Relaxed surfaces of LiCdP (F-43m)

Miller indices refer to the conventional cell with roughly a = 6.1 Å. A slab's termination, or an adsorbate's site, needn't be the most stable one. Unless it was free, the lattice is the bulk crystal's, which may come from another functional.

A (111) slab (4 Cd, 4 Li and 4 P atoms), relaxed in r2SCAN with the first 6 atoms held:
12
Lattice="4.3076 0 0 -2.1538 3.7305 0 0 0 26.6901" pbc="T T F"
Cd 2.154 1.244 10.707
P 0 0 11.586
Li 0 2.487 12.466
Cd 0 0 14.224
P 0 2.487 15.104
Li 2.154 1.244 15.983
Cd 0 2.487 7.445
P 2.154 1.244 7.948
Li 0 0 9.055
Cd 0 2.487 17.814
P 2.154 1.244 18.628
Li 0 0 19.389

A (110) slab (7 Cd, 7 Li and 7 P atoms), relaxed in r2SCAN:
21
Lattice="4.3076 0 0 0 6.0919 0 0 0 27.3029" pbc="T T F"
Li 0 0.007 7.104
P 2.154 1.465 7.1
Cd 0 2.737 7.558
Cd 2.154 0.085 9.297
P 0 4.615 9.319
Li 2.154 3.117 9.375
Li 0 0.045 11.493
P 2.154 1.552 11.503
Cd 0 3.08 11.501
Cd 2.154 0.041 13.651
Li 2.154 3.081 13.651
P 0 4.603 13.651
Li 0 0.045 15.81
P 2.154 1.552 15.8
Cd 0 3.08 15.802
Li 2.154 3.117 17.928
Cd 2.154 0.085 18.006
P 0 4.615 17.984
Cd 0 2.737 19.745
Li 0 0.007 20.199
P 2.154 1.465 20.202

A (331) slab (10 Cd, 10 Li and 10 P atoms), relaxed in r2SCAN with the first 12 atoms held:
30
Lattice="4.3076 0 0 2.1538 9.3883 0 0 0 27.6571" pbc="T T F"
Cd 4.308 3.953 11.383
P 2.154 2.471 11.732
Li 4.308 0.988 12.082
Cd 2.154 7.412 12.78
P 4.308 5.929 13.13
Li 2.154 4.447 13.479
Cd 2.154 1.482 14.178
P 0 0 14.527
Li 4.308 7.906 14.877
Cd 4.308 4.941 15.576
P 2.154 3.459 15.925
Li 4.308 1.976 16.274
P 2.154 1.398 7.438
Cd 4.308 2.765 7.497
Li 4.308 0.01 7.777
P 4.308 4.925 8.875
Cd 2.154 6.241 8.962
Li 2.154 3.343 9.293
Cd 2.154 0.552 9.908
P 2.154 8.414 10.261
Li 4.308 7.032 10.789
Cd 2.154 8.423 17.036
P 4.308 6.921 17.335
Li 2.154 5.428 17.677
Cd 2.154 2.472 18.394
P 4.308 0.963 18.742
Li 4.308 9.048 19.006
Cd 4.308 5.471 19.507
P 2.154 4.347 20.206
Li 4.308 2.818 20.499

A (211) slab (20 Cd, 20 Li and 20 P atoms), relaxed in r2SCAN with the first 18 atoms held:
60
Lattice="8.6153 0 0 4.3076 10.5515 0 0 0 26.8151" pbc="T T F"
Li 4.308 3.517 12.164
Li 8.615 3.517 12.164
P 4.308 6.155 12.164
P 8.615 6.155 12.164
Cd 4.308 8.793 12.164
Cd 8.615 8.793 12.164
Cd 2.154 1.759 13.408
Cd 6.461 1.759 13.408
Li 6.461 7.034 13.408
Li 10.769 7.034 13.408
P 6.461 9.672 13.408
P 10.769 9.672 13.408
Li 0 0 14.651
Li 4.308 0 14.651
P 4.308 2.638 14.651
P 8.615 2.638 14.651
Cd 4.308 5.276 14.651
Cd 8.615 5.276 14.651
P 8.615 2.622 7.109
Li 8.615 0.303 7.272
Cd 8.615 5.081 7.485
Li 2.093 3.479 8.255
Li 6.523 3.479 8.255
P 6.474 6.07 8.37
P 10.756 6.07 8.37
Cd 6.443 8.499 8.908
Cd 10.787 8.499 8.908
Li 4.308 6.436 9.213
Cd 8.615 1.907 9.552
P 4.308 9.74 9.592
Li 8.615 6.844 9.653
P 8.615 9.653 9.664
Cd 4.308 1.576 10.088
P 2.161 2.655 10.904
P 6.454 2.655 10.904
Cd 6.462 5.31 10.872
Cd 10.768 5.31 10.872
Li 2.03 0.055 10.954
Li 6.586 0.055 10.954
Li 2.152 3.412 15.93
Li 6.463 3.412 15.93
P 6.489 6.195 15.944
P 10.741 6.195 15.944
Cd 6.543 8.878 15.919
Cd 10.688 8.878 15.919
Li 4.308 7.239 16.527
Cd 4.308 1.811 17.133
Li 8.615 7.172 17.063
P 4.308 9.748 17.243
P 8.615 9.684 17.228
Cd 8.615 2.054 17.378
Li 2.235 0.178 18.274
Li 6.381 0.178 18.274
Cd 2.65 5.13 18.264
Cd 5.966 5.13 18.264
P 2.222 2.641 18.449
P 6.394 2.641 18.449
Cd 4.308 8.114 19.087
Li 4.308 3.227 19.801
P 4.308 5.93 20.044
